Relaxed structures: Pnma Co2Si(100) on Cmc21 Gd3GaO6(110)

3 cells of Co2Si(100) on 2 of Gd3GaO6(110), with [001] along [1-10]; the film is strained by +2.3% and −0.7% in the plane and −0.3% along its normal. The learned potential PET-MAD placed the film on the substrate, for up to three pairs of terminations. DFT then relaxed up to 6 Å on each side of the interface, with the rest of the substrate held and the rest of the film rigid, and the same atoms of each slab alone.

The interface (60 Co, 12 Ga, 36 Gd, 72 O and 30 Si atoms), relaxed in r2SCAN+rVV10:
210
Lattice="0 7.1407 0 -10.8969 0 0 0 0 46.08" pbc="T T F"
O -9.717 6.855 6.875
O -4.268 6.855 6.875
O -9.593 2.862 7.126
O -4.144 2.862 7.126
Gd -10.438 4.82 7.153
Gd -4.989 4.82 7.153
Ga -10.406 1.279 7.607
Ga -4.958 1.279 7.607
O -6.751 1.398 7.926
O -1.303 1.398 7.926
O -6.684 4.799 8.396
O -1.236 4.799 8.396
Gd -7.948 6.745 8.501
Gd -2.499 6.745 8.501
Gd -8.13 3.044 9.032
Gd -2.681 3.044 9.032
O -9.342 4.996 8.961
O -3.894 4.996 8.961
O -9.433 1.11 9.277
O -3.984 1.11 9.277
O -6.743 6.877 10.383
O -1.294 6.877 10.383
Gd -10.889 4.856 10.563
Gd -5.44 4.856 10.563
O -6.676 2.964 10.766
O -1.228 2.964 10.766
O -9.405 3.222 11.053
O -3.957 3.222 11.053
Gd -10.637 1.367 11.164
Gd -5.189 1.367 11.164
O -9.585 6.468 11.774
O -4.137 6.468 11.774
Ga -7.759 6.652 11.912
Ga -2.311 6.652 11.912
O -6.8 5.167 12.523
O -1.352 5.167 12.523
Gd -7.929 3.183 12.644
Gd -2.481 3.183 12.644
O -7.005 0.855 12.983
O -1.556 0.855 12.983
O -9.729 1.53 13.522
O -4.281 1.53 13.522
Gd -10.653 6.341 13.862
Gd -5.205 6.341 13.862
O -9.524 4.358 13.983
O -4.076 4.358 13.983
Ga -10.483 2.873 14.594
Ga -5.035 2.873 14.594
O -6.854 3.081 14.76
O -1.406 3.081 14.76
Gd -7.929 1.04 15.33
Gd -2.481 1.04 15.33
O -6.688 6.309 15.512
O -1.239 6.309 15.512
O -9.412 6.579 15.728
O -3.963 6.579 15.728
Gd -8.181 4.657 16.017
Gd -2.732 4.657 16.017
O -9.524 2.607 16.178
O -4.076 2.607 16.178
O -6.8 1.363 17.29
O -1.352 1.363 17.29
Gd -5.457 6.453 17.451
Gd -0.008 6.453 17.451
O -6.688 4.531 17.74
O -1.239 4.531 17.74
O -9.412 4.802 17.956
O -3.963 4.802 17.956
Gd -10.653 2.929 18.138
Gd -5.205 2.929 18.138
O -9.578 0.888 18.708
O -4.13 0.888 18.708
Ga -7.759 1.097 18.874
Ga -2.311 1.097 18.874
O -6.8 6.752 19.485
O -1.352 6.752 19.485
Gd -7.929 4.769 19.606
Gd -2.481 4.769 19.606
O -7.005 2.44 19.946
O -1.556 2.44 19.946
O -9.729 3.115 20.485
O -4.281 3.115 20.485
Gd -10.653 0.786 20.824
Gd -5.205 0.786 20.824
O -9.524 5.944 20.945
O -4.076 5.944 20.945
Ga -5.041 4.462 21.523
Ga -10.478 4.452 21.55
O -6.85 4.657 21.73
O -1.395 4.663 21.749
Gd -7.911 2.628 22.332
Gd -2.483 2.617 22.299
O -1.25 0.741 22.443
O -6.694 0.756 22.471
O -9.42 1.042 22.707
O -3.994 1.015 22.716
Gd -8.18 6.247 22.993
Gd -2.769 6.261 22.976
O -4.036 4.199 23.065
O -9.557 4.166 23.153
O -1.316 2.853 24.271
Gd -0.04 0.897 24.383
O -6.834 2.861 24.352
Gd -5.479 0.881 24.463
O -6.646 6.071 24.639
O -1.268 6.271 24.654
O -9.452 6.407 24.922
Gd -10.83 4.562 25.017
O -3.957 6.373 25
Gd -5.053 4.413 25.052
O -4.05 2.332 25.578
Ga -2.293 2.618 25.923
Ga -7.63 2.858 26.07
O -9.198 3.818 26.338
O -1.143 1.263 26.523
O -1.944 4.355 26.451
Gd -7.934 6.088 26.49
O -7.381 1.138 26.575
Gd -2.463 6.541 26.605
O -6.538 4.245 26.661
Co -9.521 4.023 28.238
Co -2.255 4.158 28.303
Co -5.943 4.314 28.39
Co -7.713 1.067 28.532
Co -0.602 1.118 28.476
Co -4.042 1.118 28.68
Si -0.456 3.331 29.341
Si -4.105 3.394 29.309
Co -4.065 5.73 29.318
Co -0.454 5.673 29.279
Si -9.583 7.048 29.271
Si -7.729 3.324 29.362
Co -7.782 5.685 29.378
Si -5.926 6.985 29.392
Si -2.249 6.996 29.615
Co -9.555 2.096 29.948
Co -5.902 2.142 29.951
Co -2.298 2.159 29.997
Co -9.564 4.527 30.572
Co -5.898 4.599 30.642
Co -2.278 4.568 30.602
Co -7.739 0.551 30.892
Co -4.125 0.554 30.927
Co -0.428 0.558 30.873
Co -7.737 3.007 31.614
Co -4.104 3.021 31.613
Co -0.459 3.01 31.618
Si -7.744 5.385 31.697
Si -4.09 5.396 31.699
Si -0.455 5.398 31.666
Si -9.541 1.761 32.177
Si -5.922 1.771 32.176
Si -2.281 1.788 32.209
Co -9.546 6.584 32.317
Co -5.922 6.593 32.319
Co -2.271 6.601 32.287
Co -9.546 4.125 32.941
Co -2.278 4.133 32.947
Co -5.918 4.117 32.96
Co -7.73 0.992 33.325
Co -4.101 0.991 33.324
Co -0.46 0.991 33.317
Co -7.73 5.657 33.965
Co -4.098 5.657 33.965
Co -0.465 5.657 33.965
Si -7.73 3.312 34.084
Si -4.097 3.312 34.084
Si -0.465 3.312 34.084
Si -9.545 6.882 34.572
Si -5.913 6.882 34.572
Si -2.281 6.882 34.572
Co -9.546 2.095 34.708
Co -5.914 2.095 34.708
Co -2.282 2.095 34.708
Co -9.546 4.525 35.326
Co -5.914 4.525 35.326
Co -2.281 4.525 35.326
Co -7.73 0.555 35.705
Co -4.098 0.555 35.705
Co -0.465 0.555 35.705
Co -7.731 2.981 36.359
Co -4.099 2.981 36.359
Co -0.467 2.981 36.359
Si -7.729 5.33 36.407
Si -4.097 5.33 36.407
Si -0.465 5.33 36.407
Si -9.546 1.796 36.992
Si -5.913 1.796 36.992
Si -2.281 1.796 36.992
Co -9.546 6.554 37
Co -5.914 6.554 37
Co -2.282 6.554 37
Co -9.547 4.159 37.751
Co -5.915 4.159 37.751
Co -2.282 4.159 37.751
Co -7.731 0.883 38.114
Co -4.098 0.883 38.114
Co -0.466 0.883 38.114
Co -7.729 5.668 38.616
Co -4.096 5.668 38.616
Co -0.464 5.668 38.616
Si -7.731 3.267 38.744
Si -4.099 3.267 38.744
Si -0.467 3.267 38.744
Si -9.545 6.942 39.215
Si -5.913 6.942 39.215
Si -2.281 6.942 39.215
Co -9.547 2.059 39.308
Co -5.915 2.059 39.308
Co -2.283 2.059 39.308

The strained slab of Pnma Co2Si(100) alone (60 Co and 30 Si atoms), relaxed in r2SCAN+rVV10:
90
Lattice="0 7.1407 0 -10.8969 0 0 0 0 24" pbc="T T F"
Co -9.531 4.431 6.54
Co -5.899 4.426 6.536
Co -2.268 4.429 6.539
Co -7.715 1.018 6.795
Co -4.084 1.018 6.796
Co -0.451 1.019 6.794
Si -7.714 3.303 7.345
Si -4.084 3.303 7.345
Si -0.452 3.303 7.343
Si -9.532 6.976 7.537
Si -5.9 6.976 7.543
Si -2.267 6.976 7.539
Co -7.716 5.664 7.617
Co -4.083 5.665 7.617
Co -0.451 5.663 7.617
Co -5.899 2.146 8.087
Co -2.268 2.149 8.085
Co -9.532 2.15 8.084
Co -9.531 4.54 8.786
Co -5.899 4.539 8.783
Co -2.268 4.54 8.785
Co -7.717 0.565 9.076
Co -4.083 0.565 9.077
Co -0.451 0.565 9.075
Co -7.716 3.015 9.723
Co -4.083 3.015 9.723
Co -0.451 3.015 9.723
Si -7.715 5.371 9.899
Si -4.084 5.37 9.899
Si -0.451 5.371 9.899
Si -9.532 1.78 10.319
Si -5.9 1.78 10.322
Si -2.267 1.78 10.32
Co -9.532 6.599 10.474
Co -5.899 6.6 10.473
Co -2.267 6.599 10.474
Co -9.532 4.111 11.108
Co -5.899 4.112 11.107
Co -2.267 4.112 11.108
Co -7.716 1.013 11.482
Co -4.083 1.013 11.483
Co -0.451 1.013 11.482
Co -7.716 5.67 12.131
Co -4.083 5.67 12.131
Co -0.451 5.67 12.131
Si -7.716 3.325 12.249
Si -4.083 3.325 12.249
Si -0.451 3.325 12.249
Si -9.531 6.895 12.737
Si -5.899 6.895 12.737
Si -2.267 6.895 12.737
Co -9.532 2.108 12.874
Co -5.9 2.108 12.874
Co -2.268 2.108 12.874
Co -9.532 4.538 13.492
Co -5.9 4.538 13.492
Co -2.267 4.538 13.492
Co -7.716 0.568 13.871
Co -4.083 0.568 13.871
Co -0.451 0.568 13.871
Co -7.717 2.994 14.525
Co -4.085 2.994 14.525
Co -0.452 2.994 14.525
Si -7.715 5.343 14.573
Si -4.083 5.343 14.573
Si -0.45 5.343 14.573
Si -9.532 1.809 15.158
Si -5.899 1.809 15.158
Si -2.267 1.809 15.158
Co -9.532 6.567 15.165
Co -5.9 6.567 15.165
Co -2.268 6.567 15.165
Co -9.533 4.172 15.917
Co -5.901 4.172 15.917
Co -2.268 4.172 15.917
Co -7.716 0.896 16.279
Co -4.084 0.896 16.279
Co -0.452 0.896 16.279
Co -7.715 5.681 16.782
Co -4.082 5.681 16.782
Co -0.45 5.681 16.782
Si -7.717 3.28 16.91
Si -4.085 3.28 16.91
Si -0.453 3.28 16.91
Si -9.531 6.955 17.38
Si -5.899 6.955 17.38
Si -2.267 6.955 17.38
Co -9.533 2.072 17.474
Co -5.901 2.072 17.474
Co -2.269 2.072 17.474

The interface (60 Co, 12 Ga, 36 Gd, 72 O and 30 Si atoms), relaxed in r2SCAN+rVV10:
210
Lattice="0 7.1407 0 -10.8969 0 0 0 0 46.08" pbc="T T F"
O -9.717 6.855 6.854
O -4.268 6.855 6.854
O -9.593 2.862 7.105
O -4.144 2.862 7.105
Gd -10.438 4.82 7.132
Gd -4.989 4.82 7.132
Ga -10.406 1.279 7.586
Ga -4.958 1.279 7.586
O -6.751 1.398 7.905
O -1.303 1.398 7.905
O -6.684 4.799 8.375
O -1.236 4.799 8.375
Gd -7.948 6.745 8.48
Gd -2.499 6.745 8.48
O -9.342 4.996 8.94
O -3.894 4.996 8.94
Gd -8.13 3.044 9.011
Gd -2.681 3.044 9.011
O -9.433 1.11 9.256
O -3.984 1.11 9.256
O -6.743 6.877 10.362
O -1.294 6.877 10.362
Gd -10.889 4.856 10.542
Gd -5.44 4.856 10.542
O -6.676 2.964 10.745
O -1.228 2.964 10.745
O -9.405 3.222 11.032
O -3.957 3.222 11.032
Gd -10.637 1.367 11.144
Gd -5.189 1.367 11.144
O -9.585 6.468 11.753
O -4.137 6.468 11.753
Ga -7.759 6.652 11.891
Ga -2.311 6.652 11.891
O -6.8 5.167 12.502
O -1.352 5.167 12.502
Gd -7.929 3.183 12.623
Gd -2.481 3.183 12.623
O -7.005 0.855 12.963
O -1.556 0.855 12.963
O -9.729 1.53 13.501
O -4.281 1.53 13.501
Gd -10.653 6.341 13.841
Gd -5.205 6.341 13.841
O -9.524 4.358 13.962
O -4.076 4.358 13.962
Ga -10.483 2.873 14.573
Ga -5.035 2.873 14.573
O -6.854 3.081 14.739
O -1.406 3.081 14.739
Gd -7.929 1.04 15.309
Gd -2.481 1.04 15.309
O -6.688 6.309 15.491
O -1.239 6.309 15.491
O -9.412 6.579 15.707
O -3.963 6.579 15.707
Gd -8.181 4.657 15.996
Gd -2.732 4.657 15.996
O -9.524 2.607 16.157
O -4.076 2.607 16.157
O -6.8 1.363 17.27
O -1.352 1.363 17.27
Gd -5.457 6.453 17.43
Gd -0.008 6.453 17.43
O -6.688 4.531 17.719
O -1.239 4.531 17.719
O -9.412 4.802 17.935
O -3.963 4.802 17.935
Gd -10.653 2.929 18.117
Gd -5.205 2.929 18.117
O -9.578 0.888 18.687
O -4.13 0.888 18.687
Ga -7.759 1.097 18.854
Ga -2.311 1.097 18.854
O -6.8 6.752 19.464
O -1.352 6.752 19.464
Gd -7.929 4.769 19.585
Gd -2.481 4.769 19.585
O -7.005 2.44 19.925
O -1.556 2.44 19.925
O -9.729 3.115 20.464
O -4.281 3.115 20.464
Gd -10.653 0.786 20.803
Gd -5.205 0.786 20.803
O -9.524 5.944 20.924
O -4.076 5.944 20.924
Ga -5.043 4.461 21.494
Ga -10.477 4.46 21.55
O -6.854 4.659 21.721
O -1.394 4.667 21.68
Gd -7.955 2.612 22.267
Gd -2.456 2.622 22.277
O -6.708 0.759 22.424
O -1.214 0.758 22.471
O -3.947 1.01 22.637
O -9.43 1.007 22.744
Gd -2.708 6.245 22.902
O -4.045 4.194 23.034
Gd -8.207 6.232 22.998
O -9.56 4.194 23.156
O -6.904 2.907 24.244
O -1.257 2.933 24.226
Gd -5.45 0.927 24.358
Gd -10.868 0.904 24.498
O -1.169 6.129 24.615
O -6.673 6.153 24.608
Gd -5.272 4.417 24.916
O -4.002 6.33 24.855
O -9.372 6.319 25.068
Gd -10.669 4.44 25.174
O -4.127 2.522 25.395
Ga -2.383 2.761 25.739
O -9.529 2.434 25.956
Ga -7.703 2.72 25.962
O -6.713 1.203 26.38
O -1.573 1.226 26.387
Gd -2.506 6.356 26.358
O -1.754 4.27 26.617
Gd -7.735 6.327 26.561
O -6.826 4.217 26.669
Co -5.932 1.464 28.088
Co -9.568 1.972 28.054
Co -2.193 1.533 28.196
Co -2.279 4.125 28.54
Co -5.955 4.169 28.489
Co -9.547 4.312 28.825
Si -9.639 6.668 28.793
Si -5.804 6.462 28.878
Si -4.122 2.914 29.013
Si -2.301 6.436 29.096
Si -7.742 3.005 29.227
Si -0.459 3.033 29.237
Co -7.731 0.67 29.435
Co -4.071 0.672 29.547
Co -0.484 0.709 29.529
Co -4.129 5.288 29.967
Co -7.711 5.439 29.951
Co -0.464 5.416 30.003
Co -9.542 2.189 30.427
Co -5.905 2.227 30.369
Co -2.311 2.259 30.424
Si -5.939 4.518 31.103
Si -2.284 4.528 31.108
Co -9.546 6.897 31.071
Co -5.904 6.89 31.093
Si -9.525 4.547 31.159
Co -2.272 6.92 31.208
Si -7.724 0.973 31.677
Si -4.104 0.998 31.74
Si -0.452 0.999 31.738
Co -7.731 3.309 31.764
Co -4.115 3.324 31.782
Co -0.455 3.331 31.761
Co -7.73 5.771 32.374
Co -4.106 5.763 32.396
Co -0.447 5.767 32.399
Co -9.531 1.77 32.831
Co -5.92 1.774 32.814
Co -2.283 1.796 32.833
Co -9.542 4.237 33.427
Co -5.919 4.238 33.41
Co -2.279 4.241 33.41
Si -9.545 6.579 33.556
Si -5.912 6.579 33.556
Si -2.28 6.579 33.556
Si -7.729 3.008 34.059
Si -4.096 3.008 34.059
Si -0.464 3.008 34.059
Co -7.728 0.663 34.177
Co -4.096 0.663 34.177
Co -0.464 0.663 34.177
Co -7.729 5.364 34.779
Co -4.096 5.364 34.779
Co -0.464 5.364 34.779
Co -9.545 2.191 35.195
Co -5.913 2.191 35.195
Co -2.281 2.191 35.195
Co -9.545 6.902 35.837
Co -5.913 6.902 35.837
Co -2.28 6.902 35.837
Si -9.544 4.55 35.867
Si -5.912 4.55 35.867
Si -2.279 4.55 35.867
Si -7.728 1.003 36.442
Si -4.096 1.003 36.442
Si -0.463 1.003 36.442
Co -7.729 3.351 36.497
Co -4.097 3.351 36.497
Co -0.465 3.351 36.497
Co -7.728 5.79 37.144
Co -4.096 5.79 37.144
Co -0.463 5.79 37.144
Co -9.544 1.873 37.63
Co -5.912 1.873 37.63
Co -2.28 1.873 37.63
Co -9.544 4.244 38.1
Co -5.912 4.244 38.1
Co -2.28 4.244 38.1
Si -9.543 6.542 38.459
Si -5.911 6.542 38.459
Si -2.279 6.542 38.459
Co -7.728 0.671 38.758
Co -4.096 0.671 38.758
Co -0.464 0.671 38.758
Si -7.729 2.998 38.786
Si -4.096 2.998 38.786
Si -0.464 2.998 38.786
Co -7.727 5.31 39.352
Co -4.095 5.31 39.352
Co -0.462 5.31 39.352

The strained slab of Pnma Co2Si(100) alone (60 Co and 30 Si atoms), relaxed in r2SCAN+rVV10:
90
Lattice="0 7.1407 0 -10.8969 0 0 0 0 25.6" pbc="T T F"
Co -9.559 1.649 7.234
Co -5.927 1.649 7.234
Co -2.294 1.649 7.233
Co -9.559 4.17 7.836
Co -5.926 4.17 7.836
Co -2.295 4.171 7.836
Si -9.559 6.507 7.793
Si -5.927 6.507 7.793
Si -2.294 6.508 7.793
Si -7.743 2.928 8.141
Si -4.111 2.927 8.139
Si -0.479 2.928 8.14
Co -7.743 0.64 8.516
Co -4.111 0.639 8.516
Co -0.478 0.64 8.516
Co -7.743 5.424 8.965
Co -4.111 5.424 8.965
Co -0.478 5.424 8.965
Co -9.559 2.163 9.451
Co -5.926 2.163 9.451
Co -2.295 2.163 9.451
Si -9.559 4.521 10.133
Si -5.927 4.521 10.133
Si -2.295 4.521 10.133
Co -9.559 6.875 10.093
Co -5.927 6.875 10.093
Co -2.295 6.875 10.093
Si -7.743 0.945 10.732
Si -4.111 0.945 10.732
Si -0.478 0.945 10.732
Co -7.743 3.286 10.763
Co -4.111 3.286 10.764
Co -0.478 3.286 10.764
Co -7.743 5.736 11.376
Co -4.111 5.736 11.375
Co -0.478 5.736 11.375
Co -9.559 1.743 11.832
Co -5.927 1.743 11.832
Co -2.294 1.743 11.832
Co -9.559 4.203 12.412
Co -5.927 4.203 12.412
Co -2.295 4.203 12.412
Si -9.559 6.543 12.553
Si -5.927 6.543 12.553
Si -2.295 6.543 12.553
Si -7.743 2.973 13.056
Si -4.111 2.973 13.056
Si -0.478 2.973 13.056
Co -7.743 0.627 13.174
Co -4.111 0.627 13.174
Co -0.478 0.627 13.174
Co -7.743 5.328 13.776
Co -4.111 5.328 13.776
Co -0.478 5.328 13.776
Co -9.56 2.155 14.192
Co -5.928 2.155 14.192
Co -2.295 2.155 14.192
Co -9.559 6.866 14.835
Co -5.927 6.866 14.835
Co -2.295 6.866 14.835
Si -9.559 4.514 14.864
Si -5.926 4.514 14.864
Si -2.294 4.514 14.864
Si -7.742 0.967 15.439
Si -4.11 0.967 15.439
Si -0.478 0.967 15.439
Co -7.744 3.315 15.494
Co -4.111 3.315 15.494
Co -0.479 3.315 15.494
Co -7.742 5.755 16.142
Co -4.11 5.755 16.142
Co -0.478 5.755 16.142
Co -9.559 1.838 16.627
Co -5.926 1.838 16.627
Co -2.294 1.838 16.627
Co -9.559 4.209 17.097
Co -5.927 4.209 17.097
Co -2.294 4.209 17.097
Si -9.558 6.507 17.456
Si -5.926 6.507 17.456
Si -2.293 6.507 17.456
Co -7.743 0.635 17.755
Co -4.111 0.635 17.755
Co -0.478 0.635 17.755
Si -7.743 2.962 17.783
Si -4.111 2.962 17.783
Si -0.478 2.962 17.783
Co -7.741 5.274 18.349
Co -4.109 5.274 18.349
Co -0.477 5.274 18.349

The interface (60 Co, 12 Ga, 36 Gd, 72 O and 30 Si atoms), relaxed in r2SCAN+rVV10:
210
Lattice="0 7.1407 0 -10.8969 0 0 0 0 46.08" pbc="T T F"
O -9.717 6.855 6.891
O -4.268 6.855 6.891
O -9.593 2.862 7.142
O -4.144 2.862 7.142
Gd -10.438 4.82 7.169
Gd -4.989 4.82 7.169
Ga -10.406 1.279 7.622
Ga -4.958 1.279 7.622
O -6.751 1.398 7.941
O -1.303 1.398 7.941
O -6.684 4.799 8.412
O -1.236 4.799 8.412
Gd -7.948 6.745 8.517
Gd -2.499 6.745 8.517
Gd -8.13 3.044 9.047
Gd -2.681 3.044 9.047
O -9.342 4.996 8.976
O -3.894 4.996 8.976
O -9.433 1.11 9.293
O -3.984 1.11 9.293
O -6.743 6.877 10.399
O -1.294 6.877 10.399
Gd -10.889 4.856 10.579
Gd -5.44 4.856 10.579
O -6.676 2.964 10.782
O -1.228 2.964 10.782
O -9.405 3.222 11.069
O -3.957 3.222 11.069
Gd -10.637 1.367 11.18
Gd -5.189 1.367 11.18
O -9.585 6.468 11.79
O -4.137 6.468 11.79
Ga -7.759 6.652 11.928
Ga -2.311 6.652 11.928
O -6.8 5.167 12.538
O -1.352 5.167 12.538
Gd -7.929 3.183 12.659
Gd -2.481 3.183 12.659
O -7.005 0.855 12.999
O -1.556 0.855 12.999
O -9.729 1.53 13.538
O -4.281 1.53 13.538
Gd -10.653 6.341 13.878
Gd -5.205 6.341 13.878
O -9.524 4.358 13.999
O -4.076 4.358 13.999
Ga -10.483 2.873 14.609
Ga -5.035 2.873 14.609
O -6.854 3.081 14.776
O -1.406 3.081 14.776
Gd -7.929 1.04 15.345
Gd -2.481 1.04 15.345
O -6.688 6.309 15.528
O -1.239 6.309 15.528
O -9.412 6.579 15.744
O -3.963 6.579 15.744
Gd -8.181 4.657 16.033
Gd -2.732 4.657 16.033
O -9.524 2.607 16.193
O -4.076 2.607 16.193
O -6.8 1.363 17.306
O -1.352 1.363 17.306
Gd -5.457 6.453 17.466
Gd -0.008 6.453 17.466
O -6.688 4.531 17.755
O -1.239 4.531 17.755
O -9.412 4.802 17.971
O -3.963 4.802 17.971
Gd -10.653 2.929 18.154
Gd -5.205 2.929 18.154
O -9.578 0.888 18.723
O -4.13 0.888 18.723
Ga -7.759 1.097 18.89
Ga -2.311 1.097 18.89
O -6.8 6.752 19.501
O -1.352 6.752 19.501
Gd -7.929 4.769 19.622
Gd -2.481 4.769 19.622
O -7.005 2.44 19.962
O -1.556 2.44 19.962
O -9.729 3.115 20.5
O -4.281 3.115 20.5
Gd -10.653 0.786 20.84
Gd -5.205 0.786 20.84
O -9.524 5.944 20.961
O -4.076 5.944 20.961
Ga -10.491 4.469 21.53
Ga -5.037 4.463 21.572
O -6.847 4.672 21.723
O -1.407 4.663 21.747
Gd -7.919 2.618 22.28
Gd -2.51 2.616 22.307
O -6.669 0.761 22.507
O -1.264 0.761 22.46
O -9.4 1.009 22.68
O -3.986 1.004 22.765
Gd -2.76 6.236 23.016
Gd -8.153 6.251 23
O -9.483 4.221 23.072
O -4.122 4.219 23.177
O -6.755 2.946 24.241
O -1.412 2.945 24.252
Gd -0.005 0.933 24.402
Gd -5.443 0.916 24.525
O -1.236 6.147 24.652
O -6.665 6.153 24.735
Gd -10.663 4.466 24.955
O -9.426 6.377 24.96
O -3.952 6.331 25.09
Gd -5.264 4.451 25.153
O -9.633 2.526 25.399
O -4.078 2.481 25.745
Ga -7.893 2.69 25.706
Ga -2.282 2.702 25.904
O -1.287 1.228 26.423
O -7.034 1.271 26.457
Gd -2.346 6.394 26.548
O -7.378 4.235 26.649
Gd -7.992 6.445 26.593
O -1.376 4.217 26.696
Co -0.603 1.63 28.244
Co -7.914 1.65 28.323
Co -4.23 1.738 28.298
Si -7.83 3.933 28.333
Si -0.716 3.974 28.327
Si -4.245 4.021 28.529
Si -9.715 0.435 28.898
Si -6.039 0.571 28.969
Co -9.72 5.167 28.98
Si -2.452 0.649 29.11
Co -6.069 5.304 29.118
Co -2.445 5.324 29.221
Co -9.725 2.871 29.521
Co -6.088 2.917 29.59
Co -2.408 2.933 29.597
Co -7.89 6.738 29.927
Co -0.619 6.738 29.95
Co -4.261 6.78 29.963
Co -7.889 4.329 30.637
Si -7.905 1.962 30.68
Si -4.26 1.968 30.666
Si -0.612 1.957 30.683
Co -4.258 4.344 30.737
Co -0.633 4.324 30.667
Si -9.704 5.566 31.215
Co -9.703 0.76 31.345
Co -6.087 0.777 31.344
Si -6.083 5.558 31.317
Co -2.436 0.783 31.38
Si -2.44 5.553 31.395
Co -9.701 3.227 31.951
Co -6.083 3.224 31.993
Co -2.443 3.224 32.008
Co -7.905 6.371 32.37
Co -4.274 6.388 32.391
Co -0.6 6.376 32.377
Co -7.896 1.696 32.987
Co -4.262 1.698 32.98
Co -0.622 1.698 32.988
Si -7.898 4.038 33.126
Si -0.618 4.036 33.128
Si -4.264 4.026 33.156
Si -9.709 0.464 33.628
Si -6.077 0.464 33.628
Si -2.444 0.464 33.628
Co -9.709 5.259 33.747
Co -6.076 5.259 33.747
Co -2.444 5.259 33.747
Co -9.708 2.802 34.38
Co -6.076 2.802 34.38
Co -2.444 2.802 34.38
Co -7.894 6.821 34.75
Co -4.261 6.821 34.75
Co -0.629 6.821 34.75
Co -7.893 4.342 35.395
Co -4.26 4.342 35.395
Co -0.628 4.342 35.395
Si -7.892 2.005 35.517
Si -4.26 2.005 35.517
Si -0.627 2.005 35.517
Si -9.708 5.582 35.969
Si -6.076 5.582 35.969
Si -2.443 5.582 35.969
Co -9.709 0.792 36.154
Co -6.077 0.792 36.154
Co -2.445 0.792 36.154
Co -9.707 3.256 36.776
Co -6.075 3.256 36.776
Co -2.443 3.256 36.776
Co -7.891 6.392 37.093
Co -4.259 6.392 37.093
Co -0.627 6.392 37.093
Co -7.892 1.677 37.769
Co -4.26 1.677 37.769
Co -0.627 1.677 37.769
Si -7.891 3.965 38.239
Si -4.259 3.965 38.239
Si -0.626 3.965 38.239
Co -9.708 5.283 38.285
Co -6.076 5.283 38.285
Co -2.443 5.283 38.285
Si -9.708 0.518 38.507
Si -6.076 0.518 38.507
Si -2.443 0.518 38.507
Co -9.707 2.813 39.041
Co -6.074 2.813 39.041
Co -2.442 2.813 39.041
Co -7.891 6.534 39.347
Co -4.258 6.534 39.347
Co -0.626 6.534 39.347

The strained slab of Pnma Co2Si(100) alone (60 Co and 30 Si atoms), relaxed in r2SCAN+rVV10:
90
Lattice="0 7.1407 0 -10.8969 0 0 0 0 24" pbc="T T F"
Co -7.916 1.762 6.527
Co -4.284 1.762 6.527
Co -0.652 1.762 6.527
Si -7.916 4.01 6.605
Si -4.284 4.01 6.605
Si -0.651 4.01 6.605
Si -9.732 0.556 7.052
Si -6.1 0.556 7.051
Si -2.468 0.556 7.051
Co -9.732 5.3 7.22
Co -6.1 5.3 7.22
Co -2.467 5.3 7.22
Co -9.732 2.946 7.719
Co -6.1 2.947 7.719
Co -2.468 2.946 7.719
Co -7.916 6.804 8.067
Co -4.284 6.804 8.066
Co -0.651 6.804 8.067
Si -7.916 2.015 8.825
Si -4.284 2.015 8.825
Si -0.651 2.015 8.825
Co -7.916 4.396 8.828
Co -4.284 4.396 8.828
Co -0.651 4.395 8.828
Si -9.732 5.625 9.418
Si -6.1 5.625 9.418
Si -2.468 5.625 9.418
Co -9.732 0.824 9.474
Co -6.1 0.824 9.474
Co -2.468 0.824 9.474
Co -9.732 3.281 10.112
Co -6.1 3.281 10.112
Co -2.468 3.281 10.112
Co -7.916 6.431 10.505
Co -4.284 6.431 10.505
Co -0.651 6.431 10.505
Co -7.916 1.747 11.115
Co -4.284 1.747 11.115
Co -0.651 1.747 11.115
Si -7.916 4.081 11.274
Si -4.284 4.081 11.274
Si -0.651 4.081 11.274
Si -9.732 0.513 11.754
Si -6.1 0.513 11.754
Si -2.468 0.513 11.754
Co -9.732 5.308 11.873
Co -6.1 5.308 11.873
Co -2.467 5.308 11.873
Co -9.732 2.852 12.506
Co -6.1 2.852 12.506
Co -2.467 2.852 12.506
Co -7.917 6.871 12.876
Co -4.285 6.871 12.876
Co -0.653 6.871 12.876
Co -7.916 4.392 13.521
Co -4.284 4.392 13.521
Co -0.652 4.392 13.521
Si -7.915 2.055 13.644
Si -4.283 2.055 13.644
Si -0.651 2.055 13.644
Si -9.732 5.632 14.095
Si -6.099 5.632 14.095
Si -2.467 5.632 14.095
Co -9.733 0.842 14.28
Co -6.101 0.842 14.28
Co -2.468 0.842 14.28
Co -9.731 3.305 14.902
Co -6.099 3.305 14.902
Co -2.466 3.305 14.902
Co -7.915 6.441 15.22
Co -4.282 6.441 15.22
Co -0.65 6.441 15.22
Co -7.915 1.726 15.895
Co -4.283 1.726 15.895
Co -0.651 1.726 15.895
Si -7.914 4.015 16.366
Si -4.282 4.015 16.366
Si -0.65 4.015 16.366
Co -9.732 5.333 16.411
Co -6.099 5.333 16.411
Co -2.467 5.333 16.411
Si -9.732 0.567 16.634
Si -6.099 0.567 16.634
Si -2.467 0.567 16.634
Co -9.73 2.863 17.168
Co -6.098 2.863 17.168
Co -2.466 2.863 17.168
Co -7.914 6.584 17.473
Co -4.282 6.584 17.473
Co -0.649 6.584 17.473
